Relaxed structures: amorphous SiO2/HfO2 with an oxide layer of 75% Ho and 25% Mo

Each slab has the added oxide between SiO2 below and HfO2 above. Learned potentials melted, quenched and relaxed it. DFT then relaxed only its middle, for up to 12 steps.

A slab (Hf24Ho6Mo2O111Si24), relaxed in r2SCAN:
167
Lattice="10.5 0 0 0 10.5 0 0 0 30" pbc="T T F"
O 3.533 9.895 5.395
O 1.272 0.677 5.484
O 3.287 2.171 5.451
O 3.229 7.18 5.745
O 9.991 2.781 5.838
Si 2.821 0.724 5.998
O 2.45 4.68 5.962
O 5.011 3.895 6.139
O 9.232 0.253 6.187
Si 0.002 1.269 6.245
O 7.404 2.807 6.294
Si 3.462 3.5 6.358
Si 3.416 8.642 6.426
Si 2.376 6.126 6.656
Si 8.826 3.444 6.766
O 0.836 6.633 6.818
O 8.62 5.064 6.865
Si 6.089 3.212 7.142
O 1.993 8.897 7.221
O 7.237 9.408 7.313
O 4.726 8.61 7.359
Si 8.752 9.887 7.487
O 3.221 0.674 7.604
O 6.768 6.92 7.558
Si 0.744 7.982 7.748
O 9.786 8.64 7.659
O 0.48 1.343 7.805
O 5.498 1.942 7.964
O 3.233 3.182 7.957
Si 7.53 5.58 7.981
Si 6.188 8.374 7.976
O 6.457 4.384 8.193
O 3.021 6.167 8.171
O 9.069 2.975 8.308
Si 3.953 1.817 8.506
O 8.807 0.345 8.806
Si 9.789 1.639 8.865
O 1.069 7.463 9.266
O 8.28 6.001 9.413
Si 2.22 6.339 9.597
O 6.002 8.522 9.557
O 4.062 1.569 10.072
O 1.553 4.958 10.157
O 10.366 1.85 10.317
Si 8.091 7.094 10.554
O 3.296 6.816 10.699
O 9.012 8.286 10.885
Si 5.873 8.438 11.175
O 6.725 7.003 11.387
Si 4.227 2.154 11.608
O 3.103 3.326 11.619
Si 1.829 4.322 11.65
Si 9.976 2.303 11.825
O 8.398 2.687 11.85
O 6.649 9.705 11.754
O 5.717 2.765 11.953
O 4.501 8.466 12.028
O 0.519 3.489 12.18
Si 3.262 7.213 12.308
O 3.861 0.97 12.625
Ho 8.68 9.845 12.584
O 2.103 5.534 12.656
O 1.926 8.099 12.659
O 10.251 1.014 12.756
Si 7.086 2.564 12.853
O 7.069 1.075 13.488
O 9.797 7.891 13.532
O 4.039 6.628 13.602
Ho 5.441 10.073 13.705
Ho 1.819 1.048 13.927
O 7.314 3.759 13.941
Si 0.929 8.152 13.965
O 7.534 8.846 14.137
O 0.985 9.664 14.442
O 2.683 3.427 14.62
O 7.679 6.244 14.601
Si 8.538 7.684 14.648
Hf 2.791 5.44 14.728
O 3.708 0.254 15.015
O 1.289 6.918 14.991
Si 7.976 4.651 15.144
O 9.517 4.492 15.57
O 0.951 1.883 15.737
O 5.197 8.775 15.757
O 4.92 2.827 15.988
O 4.206 5.518 16.026
O 7.933 2.147 16.091
O 9.156 7.753 16.091
Ho 5.866 6.613 16.348
O 7.068 4.622 16.521
Hf 2.599 2.877 16.555
Mo 3.986 9.867 16.615
Ho 10.452 6.18 16.749
O 2.61 8.816 16.743
O 5.875 0.552 16.9
Mo 6.3 2.23 16.855
O 1.791 4.79 16.881
Hf 9.849 2.102 16.992
O 3.138 1.026 17.323
O 9.495 0.449 17.888
O 1.023 2.525 18.235
O 9.103 3.357 18.42
O 9.036 6.143 18.427
O 6.324 6.338 18.391
O 4.399 9.625 18.48
O 6.277 2.895 18.588
O 3.501 3.369 18.562
O 3.719 6.609 18.684
O 1.022 6.869 18.684
Hf 7.605 4.78 18.807
Hf 2.436 5.127 18.867
Ho 2.479 8.441 18.969
Hf 2.29 1.199 19.291
O 1.192 10.093 19.38
O 7.2 0.02 19.605
Hf 9.165 10.282 19.726
Hf 4.861 3.276 20.147
Hf 10.047 6.517 20.115
Hf 5.193 6.62 20.14
Hf 10.322 3.116 20.181
O 0.933 4.863 20.163
Hf 5.495 9.852 20.25
O 6.239 4.761 20.346
O 4.119 1.322 20.429
O 6.36 8.146 20.444
O 9.293 8.36 20.493
O 8.894 4.848 20.624
O 3.694 4.883 20.623
O 9.117 1.513 20.674
O 1.359 2.011 20.71
O 3.791 8.368 20.686
O 4.975 3.148 22.297
O 10.227 3.142 22.314
O 4.976 6.649 22.293
O 10.227 6.644 22.314
O 10.225 10.141 22.311
O 4.974 10.15 22.297
O 2.449 3.148 22.495
O 7.701 3.151 22.502
O 2.446 6.647 22.491
O 7.703 6.652 22.503
O 2.447 10.145 22.492
O 7.699 10.154 22.504
Hf 3.566 1.397 22.778
Hf 8.817 1.4 22.798
Hf 3.565 4.899 22.778
Hf 8.818 4.9 22.798
Hf 3.565 8.397 22.776
Hf 8.817 8.403 22.796
Hf 0.987 3.144 23.893
Hf 6.227 3.151 23.885
Hf 0.985 6.645 23.892
Hf 6.227 6.652 23.882
Hf 0.985 10.143 23.891
Hf 6.226 10.153 23.886
O 4.935 8.402 24.25
O 2.137 1.394 24.31
O 4.936 1.404 24.254
O 7.377 1.404 24.32
O 10.195 1.394 24.266
O 2.133 4.899 24.31
O 4.934 4.905 24.252
O 7.375 4.902 24.315
O 10.19 4.893 24.271
O 2.134 8.392 24.31
O 7.375 8.403 24.316
O 10.19 8.401 24.27

A slab (Hf24Ho6Mo2O111Si24), relaxed in r2SCAN:
167
Lattice="10.5 0 0 0 10.5 0 0 0 29" pbc="T T F"
O 6.418 1.572 5.034
O 4.098 6.416 5.035
O 6.151 4.342 5.059
O 1.29 6.825 5.079
O 8.534 3.008 5.206
O 9.166 7.465 5.179
O 7.341 9.453 5.34
O 0.769 2.7 5.605
Si 6.956 3.012 5.603
O 6.619 6.899 5.611
O 4.811 10.078 5.599
O 10.021 4.987 5.668
Si 5.498 5.743 5.667
Si 6.309 0.128 5.793
Si 10.364 6.546 5.809
Si 2.75 7.057 5.774
Si 7.791 7.989 5.893
Si 9.867 3.431 6.014
O 2.774 8.665 6.005
O 2.642 0.963 6.064
Si 3.431 10.082 6.427
Si 2.055 2.389 6.562
O 3.116 3.634 6.582
O 6.863 2.955 7.236
O 5.06 5.32 7.173
O 2.64 6.227 7.167
O 6.517 0.387 7.378
O 10.346 6.828 7.42
Si 3.524 4.917 7.526
O 8.091 8.083 7.501
O 9.66 3.035 7.589
O 3.594 10.123 8.034
O 1.585 2.335 8.12
Si 6.589 1.735 8.263
Si 9.029 7.041 8.34
O 8.13 5.674 8.514
Si 0.2 2.796 8.83
O 5.169 1.921 9.004
O 3.397 4.594 9.096
O 7.661 1.509 9.442
O 6.224 7.193 9.399
O 5.974 4.46 9.47
Si 6.929 5.737 9.586
Si 3.312 9.934 9.626
O 0.336 4.181 9.699
O 9.402 7.55 9.829
O 10.346 1.623 9.885
O 4.518 8.996 10.125
Si 4.547 4.467 10.228
O 1.943 9.346 10.225
O 7.123 9.555 10.311
Si 5.958 8.424 10.419
O 3.427 0.813 10.466
Si 4.729 1.716 10.557
Si 7.377 0.589 10.758
O 4.354 3.153 11.143
O 7.439 5.682 11.122
Si 0.303 4.368 11.325
O 4.523 5.643 11.309
O 5.974 1.119 11.435
Si 9.739 7.38 11.396
Si 10.018 1.623 11.486
O 8.634 0.801 11.729
O 2.26 7.292 11.685
O 10.256 5.861 11.763
Si 1.753 8.824 11.792
O 9.832 3.196 11.894
O 6.008 7.844 11.935
O 0.135 8.591 11.919
O 1.746 4.283 12.011
O 0.7 0.915 12.309
Si 7.069 6.7 12.332
Hf 2.974 5.756 12.493
O 8.518 7.462 12.484
O 2.409 9.517 13.079
O 3.519 1.555 13.51
O 6.746 5.935 13.678
Mo 1.842 1.118 13.851
O 3.552 6.303 14.234
O 6.987 0.02 14.349
O 1.145 2.551 14.407
Ho 9.397 6.244 14.471
Ho 5.412 1.698 14.708
O 8.829 4.257 14.873
O 8.291 8.048 15.037
Hf 5.308 5.682 15.054
O 4.868 3.773 15.21
O 1.774 0.137 15.371
Ho 3.352 8.9 15.521
Mo 7.985 9.702 15.54
O 9.413 0.202 15.64
O 0.405 6.885 15.678
O 4.649 0.088 15.825
O 5.14 7.538 15.877
O 6.649 2.21 16.511
Hf 8.073 3.747 16.533
O 6.61 5.329 16.66
O 7.03 9.523 17.096
Ho 0.52 0.197 17.343
O 1.927 8.742 17.254
O 9.334 2.418 17.52
O 9.33 5.191 17.543
O 4.154 5.614 17.632
Hf 0.502 7.263 17.628
O 9.735 8.855 17.564
O 4.154 1.889 17.736
O 1.492 2.169 17.668
Ho 5.253 3.714 17.685
O 1.482 5.378 17.749
Hf 5.37 0.305 17.814
Hf 5.41 7.159 17.848
O 4.439 8.974 17.845
Hf 0.433 3.753 18.18
O 7.216 3.779 18.767
O 7.095 7.116 18.886
O 6.954 0.601 19.054
Ho 8.31 9.074 19.113
O 1.816 0.129 19.201
Hf 2.841 1.933 19.263
Hf 8.324 1.99 19.287
Hf 2.893 5.491 19.284
Hf 8.323 5.557 19.273
Hf 2.932 8.966 19.252
O 1.815 7.287 19.371
O 9.576 0.404 19.59
O 9.632 7.094 19.607
O 4.324 0.238 19.689
O 1.779 3.725 19.676
O 4.298 3.789 19.675
O 4.366 7.193 19.689
O 9.6 3.777 19.775
O 3.186 2.003 21.356
O 8.435 2.003 21.359
O 3.186 5.505 21.357
O 8.435 5.504 21.359
O 3.186 9.003 21.356
O 8.436 9.001 21.358
O 0.463 2 21.559
O 5.715 2.002 21.554
O 0.464 5.5 21.557
O 5.715 5.501 21.553
O 0.464 9 21.556
O 5.714 9.002 21.553
Hf 9.853 0.248 21.843
Hf 4.603 0.253 21.841
Hf 9.851 3.749 21.845
Hf 4.603 3.753 21.84
Hf 9.851 7.249 21.844
Hf 4.602 7.252 21.839
Hf 1.939 1.999 22.944
Hf 7.188 2.001 22.944
Hf 1.939 5.499 22.944
Hf 7.188 5.501 22.944
Hf 1.94 8.998 22.943
Hf 7.187 9.001 22.943
O 3.236 0.251 23.313
O 8.485 0.25 23.316
O 3.234 3.751 23.312
O 8.484 3.753 23.317
O 3.235 7.252 23.315
O 8.485 7.252 23.318
O 0.794 0.248 23.369
O 6.043 0.252 23.366
O 0.794 3.75 23.372
O 6.043 3.753 23.367
O 0.795 7.249 23.368
O 6.044 7.252 23.365

A slab (Hf24Ho6Mo2O111Si24), relaxed in r2SCAN:
167
Lattice="10.5 0 0 0 10.5 0 0 0 30" pbc="T T F"
O 5.259 4.156 5.53
O 2.559 4.74 5.46
O 4.433 6.752 5.474
O 10.474 4.151 5.797
Si 4.066 5.213 5.908
O 2.59 8.597 5.907
O 5.955 1.586 6.015
O 5.133 9.379 5.97
O 7.864 3.404 6.208
O 10.284 9.016 6.185
Si 4.122 8.143 6.313
Si 6.244 3.152 6.394
Si 1.242 4.993 6.412
O 0.971 6.608 6.443
O 7.634 10.082 6.471
Si 6.064 0.06 6.628
Si 1.165 8.214 6.615
Si 9.262 3.897 6.872
Si 8.955 9.348 7.111
O 3.843 5.244 7.507
O 9.126 5.378 7.514
O 8.441 7.936 7.684
O 5.896 3.523 7.94
O 4.256 7.725 7.911
O 1.379 4.453 7.964
O 5.434 0.229 8.128
O 9.848 2.943 8.087
O 1.408 8.662 8.148
O 6.817 6.023 8.288
O 9.446 10.3 8.325
Si 8.358 6.497 8.364
Si 3.867 6.323 8.701
Si 6.134 4.733 9.002
Si 0.545 3.571 9.061
O 2.475 6.535 9.418
Si 5.821 0.425 9.642
Si 1.707 7.942 9.556
O 7.37 0.903 9.659
O 4.855 5.485 9.705
Si 8.767 0.093 9.78
O 1.442 2.506 9.875
O 8.693 6.39 9.913
O 7.067 4.038 10.142
O 5.72 9.386 10.145
O 0.083 4.684 10.199
O 0.301 7.55 10.198
O 4.934 1.386 10.578
O 2.577 8.809 10.579
O 9.755 0.928 10.703
Si 10.075 6.155 10.731
O 8.339 9.243 10.712
Si 6.785 8.864 11.201
Si 1.745 2.087 11.43
O 6.689 7.298 11.408
O 2.063 0.523 11.546
Si 7.206 3.759 11.727
O 3.152 2.784 11.917
Si 4.649 2.171 11.978
Si 2.459 9.545 12.007
O 8.284 2.62 12.125
Si 9.536 1.556 12.226
O 5.718 3.337 12.235
O 9.981 6.461 12.283
O 0.443 2.411 12.356
O 7.526 5.082 12.57
O 6.532 9.714 12.558
Si 6.863 6.543 12.843
Ho 9.548 8.537 12.836
O 3.885 9.432 12.752
O 1.313 8.934 12.991
O 9.309 0.341 13.237
O 4.973 1.226 13.294
Si 5.201 10.094 13.42
O 5.492 6.491 13.655
O 7.848 7.432 13.802
O 2.319 1.296 14.189
O 2.499 6.965 14.22
O 5.493 9.683 14.937
Mo 1.554 8.239 14.978
O 10.255 8.76 14.97
O 2.27 3.755 15.345
Ho 6.301 6.859 15.583
O 2.542 9.521 15.644
Mo 2.395 2.041 15.681
Ho 6.05 2.813 15.799
O 5.289 4.774 15.776
Ho 3.273 5.674 15.867
O 4.185 1.728 16.339
Ho 8.968 9.964 16.316
O 1.295 7.153 16.442
O 0.906 1.528 16.544
O 7.749 1.525 16.451
O 4.416 7.434 16.54
O 7.792 8.173 16.614
Ho 4.493 9.694 16.787
O 6.099 3.155 18.03
O 9.823 8.6 18.12
O 5.902 0.604 18.25
O 9.556 0.614 18.233
O 2.828 5.766 18.16
O 6.28 6.047 18.245
O 2.939 0.46 18.276
O 2.564 3.03 18.256
O 9.602 3.174 18.265
O 9.615 6.059 18.336
O 5.907 8.576 18.301
O 2.71 8.371 18.376
Hf 7.883 1.978 18.453
Hf 0.902 7.29 18.531
Hf 7.964 7.358 18.472
Hf 0.76 2.043 18.598
Hf 4.356 1.981 18.648
Hf 4.416 7.231 18.694
Hf 2.629 4.557 19.789
Hf 9.583 4.642 19.79
Hf 6.182 4.656 19.761
Hf 9.677 9.847 19.827
O 7.824 3.501 19.934
O 7.923 8.756 19.919
Hf 2.659 9.782 19.884
Hf 6.105 9.877 19.862
O 0.849 3.514 20.038
O 4.428 3.503 19.989
O 0.876 8.706 20.076
O 0.881 0.762 20.192
O 7.845 0.778 20.198
O 0.992 6.02 20.179
O 4.383 8.712 20.218
O 4.401 0.793 20.33
O 4.419 5.969 20.279
O 7.887 6.014 20.276
O 2.646 4.877 21.936
O 6.148 4.877 21.937
O 9.649 4.877 21.935
O 2.648 10.126 21.938
O 6.146 10.127 21.938
O 9.65 10.126 21.938
O 2.648 2.151 22.13
O 6.148 2.152 22.132
O 9.645 2.152 22.13
O 2.647 7.404 22.128
O 6.148 7.403 22.131
O 9.647 7.403 22.13
Hf 0.896 1.037 22.42
Hf 4.397 1.037 22.421
Hf 7.896 1.038 22.421
Hf 0.896 6.287 22.419
Hf 4.397 6.288 22.419
Hf 7.897 6.288 22.419
Hf 2.648 3.623 23.519
Hf 6.148 3.624 23.52
Hf 9.647 3.624 23.52
Hf 2.648 8.873 23.52
Hf 6.148 8.873 23.521
Hf 9.649 8.873 23.521
O 0.897 2.476 23.943
O 4.397 2.476 23.946
O 7.897 2.475 23.948
O 0.896 4.918 23.893
O 4.396 4.917 23.893
O 7.899 4.917 23.893
O 0.898 7.725 23.944
O 4.396 7.725 23.945
O 7.898 7.725 23.947
O 0.898 10.168 23.895
O 4.397 10.167 23.896
O 7.897 10.166 23.895

A slab (Hf24Ho6Mo2O111Si24), relaxed in r2SCAN:
167
Lattice="10.5 0 0 0 10.5 0 0 0 30" pbc="T T F"
O 8.712 0.802 5.444
O 3.571 0.845 5.611
O 0.924 1.578 5.559
O 3.072 6.178 5.6
O 9.361 3.34 5.686
O 2.744 3.464 5.699
O 6.132 10.405 5.842
O 8.337 8.736 5.885
Si 9.87 1.815 6.023
O 0.664 5.128 6.007
Si 2.43 1.911 6.128
O 8.807 6.131 6.095
O 4.128 8.732 6.07
Si 2.249 4.91 6.248
Si 7.721 10.218 6.187
Si 9.651 4.77 6.429
Si 4.583 10.281 6.369
Si 3.612 7.319 6.656
Si 8.448 7.494 6.926
O 4.711 6.505 7.534
O 9.931 1.533 7.627
O 7.008 7.413 7.619
O 2.352 7.602 7.665
O 2.51 1.845 7.755
O 7.852 10.403 7.8
O 2.392 4.998 7.873
O 4.439 0.126 7.972
O 9.295 4.494 8.002
O 9.434 7.773 8.203
O 7.606 2.42 8.296
O 6.715 4.896 8.384
Si 6.062 6.389 8.394
Si 8.604 1.15 8.481
Si 2.115 6.365 8.704
Si 3.667 1.329 8.773
Si 7.96 3.932 8.755
O 4.771 2.489 9.149
O 0.748 6.633 9.492
Si 9.856 7.427 9.736
O 3.139 6.233 9.944
O 5.676 6.75 9.934
O 8.903 0.728 10.001
O 3.359 0.727 10.249
O 7.325 8.958 10.158
Si 5.726 3.143 10.342
O 7.332 3.624 10.308
O 8.982 6.318 10.577
O 9.885 8.822 10.579
Si 4.471 5.959 10.763
Si 8.537 9.797 10.769
O 4.852 4.396 10.892
O 5.677 1.9 11.419
Si 4.285 0.959 11.589
Ho 6.096 8.365 11.786
Si 8.694 5.959 12.16
O 4.455 6.697 12.171
O 8.024 10.144 12.274
O 4.9 10.169 12.265
O 3.376 1.946 12.493
O 9.32 4.476 12.504
O 7.148 6.153 12.464
O 0.873 2.802 12.731
O 9.588 7.007 13.078
Si 9.972 3.329 13.433
Ho 7.006 1.19 13.455
Si 2.2 2.279 13.498
O 8.941 2.165 13.906
O 6.078 8.036 13.939
Ho 5.423 5.937 14.005
O 5.865 3.363 14.115
O 1.867 0.803 14.192
O 0.17 9.025 14.39
Si 9.771 7.658 14.537
O 2.7 3.216 14.724
O 10.476 3.802 14.907
O 6.942 10.303 15.021
Si 6.815 8.729 15.196
O 8.354 8.01 15.287
O 3.621 6.329 15.356
Mo 1.119 10.235 15.448
Ho 1.722 5.267 15.488
Si 6.324 3.7 15.61
O 6.941 5.219 15.606
O 10.444 6.652 15.607
O 2.252 9.071 16.059
O 10.106 0.379 16.192
Hf 9.305 2.529 16.23
O 7.381 2.606 16.159
O 6.087 8.055 16.471
Hf 3.287 2.43 16.649
O 4.729 1.134 16.741
O 5.05 3.804 16.672
O 1.789 1.059 16.971
Ho 8.313 6.332 16.966
Ho 4.079 7.748 17.035
O 1.944 4.093 17.215
O 9.531 4.241 17.24
O 9.26 1.759 18.15
O 4.343 6.034 18.434
O 1.777 6.529 18.428
O 4.433 9.556 18.522
O 7.918 7.75 18.597
O 1.79 9.164 18.608
Hf 0.472 0.595 18.707
Hf 5.352 0.867 18.651
O 3.844 2.585 18.651
Hf 5.396 4.297 18.673
Hf 0.504 4.495 18.657
O 7.118 5.243 18.686
O 9.905 6.315 18.735
O 9.928 9.239 18.725
O 0.912 2.553 19.138
O 6.505 2.662 19.266
Mo 0.601 7.811 19.253
O 7.121 0.251 19.354
Hf 8.394 2.29 19.917
Hf 8.143 9.21 20.018
Hf 3.187 6.075 20.108
Hf 8.125 6.292 20.096
Hf 3.234 9.515 20.123
O 1.859 0.621 20.216
Hf 2.627 2.552 20.248
O 9.325 4.119 20.268
O 1.84 4.505 20.274
O 9.573 0.699 20.506
O 4.379 0.764 20.523
O 4.435 4.372 20.516
O 9.709 7.738 20.633
O 4.209 7.759 20.609
O 1.688 7.734 20.673
O 7.075 7.747 20.879
O 3.216 2.482 22.221
O 8.471 2.5 22.22
O 3.222 5.971 22.226
O 8.474 6 22.219
O 3.215 9.495 22.23
O 8.468 9.489 22.228
O 0.493 2.493 22.422
O 5.745 2.491 22.408
O 0.501 5.994 22.419
O 5.747 5.988 22.41
O 0.494 9.491 22.434
O 5.74 9.492 22.424
Hf 4.624 0.743 22.71
Hf 9.881 0.743 22.712
Hf 4.625 4.238 22.704
Hf 9.881 4.246 22.706
Hf 4.632 7.737 22.708
Hf 9.881 7.741 22.717
Hf 1.965 2.489 23.809
Hf 7.209 2.495 23.8
Hf 1.964 5.985 23.811
Hf 7.215 5.991 23.8
Hf 1.966 9.489 23.818
Hf 7.212 9.493 23.808
O 0.814 0.744 24.243
O 3.255 0.742 24.186
O 6.062 0.748 24.233
O 8.501 0.75 24.174
O 0.811 4.244 24.238
O 3.254 4.229 24.18
O 6.06 4.242 24.23
O 8.501 4.25 24.171
O 0.816 7.736 24.248
O 3.256 7.733 24.174
O 6.065 7.739 24.232
O 8.504 7.742 24.184

A slab (Hf24Ho6Mo2O111Si24), relaxed in r2SCAN:
167
Lattice="10.5 0 0 0 10.5 0 0 0 30" pbc="T T F"
O 4.519 5.859 5.372
O 6.736 7.377 5.511
O 4.384 8.617 5.473
O 4.951 3.143 5.706
O 8.844 5.83 5.849
O 5.227 0.574 5.908
Si 5.155 7.275 5.895
O 8.979 3.137 6.048
O 2.621 10.382 6.161
O 0.638 4.596 6.305
Si 4.517 4.554 6.363
Si 8.043 7.101 6.446
Si 4.161 9.939 6.38
O 9.036 8.365 6.508
O 8.569 0.456 6.554
O 1.422 2.11 6.616
Si 9.541 4.578 6.565
Si 5.426 1.963 6.723
Si 8.461 1.982 7.07
O 3.075 4.313 7.056
Si 1.598 0.597 7.196
Si 1.624 3.633 7.17
O 6.899 2.22 7.289
Si 9.264 9.726 7.344
O 0.322 10.137 7.389
O 5.689 4.797 7.47
O 5.017 7.252 7.521
O 7.51 6.721 7.943
O 4.37 9.854 8.02
O 4.508 1.939 8.077
O 9.303 4.631 8.198
Si 6.006 6.187 8.242
O 9.339 2.092 8.451
O 2.257 0.732 8.675
O 1.1 3.578 8.723
O 8.564 9.489 8.812
Si 3.866 0.668 8.861
Si 10.008 3.449 9.083
O 5.735 5.865 9.807
Si 8.922 9.971 10.32
O 10.364 0.281 10.366
O 4.346 0.942 10.363
O 9.927 3.061 10.664
O 5.887 3.274 10.745
Si 6.417 4.822 10.899
O 7.973 5.123 10.907
O 8.147 0.852 10.994
Si 9.691 1.549 11.185
Si 4.765 2.211 11.316
O 8.655 8.902 11.469
O 3.463 3.174 11.627
Ho 8.42 6.815 12.205
O 5.969 5.382 12.405
O 10.457 6.408 12.371
O 5.216 1.442 12.656
O 9.935 1.357 12.749
Si 2.971 3.55 13.13
O 1.774 4.63 13.165
Ho 7.957 0.009 13.315
Si 1.053 6.07 13.447
O 2.165 7.279 13.54
O 6.887 8.61 13.508
O 2.626 2.125 13.852
Si 5.615 4.971 13.934
O 4.362 8.872 13.901
O 4.21 4.183 13.978
O 8.299 6.46 14.307
O 2.122 9.966 14.258
Ho 4.311 0.818 14.424
Si 2.8 8.508 14.374
Ho 0.635 1.128 14.495
Si 5.736 8.07 14.467
O 6.678 3.975 14.645
O 5.404 6.446 14.649
O 6.662 1.287 14.8
O 9.45 10.079 14.827
O 9.031 2.586 14.951
O 0.366 5.972 14.983
Si 7.395 2.646 15.306
Si 9.288 6.274 15.507
O 1.165 3.01 15.869
O 2.965 7.982 15.91
O 5.779 8.493 16.024
O 2.848 5.426 16.38
O 9.658 7.585 16.44
O 8.77 5.108 16.541
O 2.961 0.446 16.614
O 3.845 2.912 16.665
Hf 9.728 3.203 16.77
Hf 9.397 9.631 16.772
O 7.612 2.875 16.915
O 10.496 0.971 16.966
Mo 2.435 3.817 16.979
Ho 1.324 7.016 17.096
Hf 4.632 7.296 17.172
O 7.649 10.326 17.252
O 0.529 4.767 17.48
O 0.927 9.256 17.567
Mo 1.766 0.36 17.836
O 5.26 5.502 17.767
Ho 7.404 4.65 18.423
O 1.658 2.215 18.461
O 3.1 7.627 18.452
O 5.861 8.076 18.699
O 2.579 4.43 18.846
O 9.04 8.838 18.841
O 9.393 3.241 18.86
O 5.875 3.175 19.024
Hf 7.067 9.751 19.006
O 2.588 0.102 19.425
Hf 0.295 4.779 19.427
O 0.864 6.704 19.428
Hf 4.502 4.601 19.517
O 5.475 0.328 19.582
O 9.047 5.784 19.704
O 6.265 5.538 20.143
O 7.878 0.762 20.195
Hf 9.471 7.672 20.336
Hf 2.486 7.713 20.399
Hf 2.098 1.859 20.513
Hf 6.025 1.927 20.517
Hf 9.282 2.044 20.571
O 3.829 6.162 20.647
Hf 5.671 7.329 20.597
O 0.425 0.921 20.692
O 4.056 2.981 20.895
O 7.502 8.395 20.907
O 0.699 3.47 20.953
O 0.666 8.564 21.039
O 4.121 8.69 21.037
O 7.654 3.207 21.085
O 2.348 7.372 22.644
O 5.841 7.367 22.648
O 9.339 7.368 22.645
O 2.351 2.115 22.668
O 5.843 2.113 22.67
O 9.338 2.113 22.67
O 2.35 9.899 22.842
O 5.853 9.896 22.845
O 9.348 9.897 22.843
O 2.348 4.642 22.854
O 5.843 4.64 22.864
O 9.344 4.639 22.859
Hf 0.599 8.782 23.122
Hf 4.099 8.779 23.123
Hf 7.598 8.778 23.126
Hf 0.596 3.527 23.151
Hf 4.095 3.524 23.156
Hf 7.593 3.526 23.157
Hf 2.351 0.858 24.246
Hf 5.85 0.858 24.249
Hf 9.348 0.857 24.248
Hf 2.347 6.12 24.233
Hf 5.843 6.12 24.24
Hf 9.345 6.12 24.235
O 0.597 2.153 24.621
O 4.097 2.152 24.63
O 7.593 2.154 24.631
O 0.595 7.412 24.594
O 4.093 7.412 24.601
O 7.593 7.412 24.602
O 0.597 4.972 24.669
O 4.092 4.97 24.676
O 7.595 4.972 24.674
O 0.6 10.209 24.66
O 4.101 10.208 24.66
O 7.602 10.209 24.665
